CdBi4Sb4Se (R3m)

This crystal was built from CdIn4Sb4Se (R3m; itself a constructed crystal) by replacing In by Bi.

How was it computed?
r2SCAN: meta-GGA DFT, gave the structure
PBEsol: plane-wave DFT, relaxed for itself
SevenNet-l3i5: machine-learned potential, relaxed for itself

Computing times, on virtual CPUs of a shared AMD EPYC server
Method | k-points | One run
r2SCAN | 8×8×8 | 3.3 min on 4 CPUs
PBEsol | 8×8×8 | 3.8 min on 1 CPU
HSE06 | 8×8×8 | 3.6 min on 16 CPUs
SevenNet-l3i5 | n/a | under 1 s on 1 CPU
One run is the wall time to compute the 10-atom cell from scratch, at fixed geometry with those k-points, plus any analysis of its bands, orbitals and charges, which differs between methods.

The cell's proportions changed by 38% as it relaxed. A machine-learned potential finds that this structure, once disturbed, distorts and gains at least 83 meV per atom. The density of states is a broadened average over interpolated bands, and can be 20% or more from the value at the Fermi level itself.

Where are the atoms?
The crystal is trigonal (R3m). Its primitive cell in fractional coordinates:
a, b, c = 4.28, 4.28, 26.203 Å; α, β, γ = 94.68°, 90°, 120°
Se 0.341 0.6821 0.0231
Cd 0.9983 0.9965 0.9948
Bi 0.1997 0.3994 0.5991
Bi 0.3889 0.7778 0.1667
Bi 0.6054 0.2109 0.8163
Bi 0.794 0.5879 0.3819
Sb 0.1482 0.2964 0.4446
Sb 0.5539 0.1079 0.6618
Sb 0.7432 0.4864 0.2296
Sb 0.9595 0.9189 0.8784

What does the calculation predict?
Property | r2SCAN | PBEsol | SevenNet-l3i5
Formation energy (eV/atom) | −0.043 | 0.049 | −0.045
Volume per atom (Å³) | 41.39 | 37.87 | 41.50
Density of states at E_F (states/eV per atom) | 0.10 | 0.23 | n/a
Highest phonon at Γ (cm⁻¹) | 196 | 181 | 178

It has no band gap in r2SCAN, and the states at the Fermi level are mainly Sb p and Bi p.

What is known of its stability?
At 0 K, r2SCAN finds a vibration that is very soft or unstable.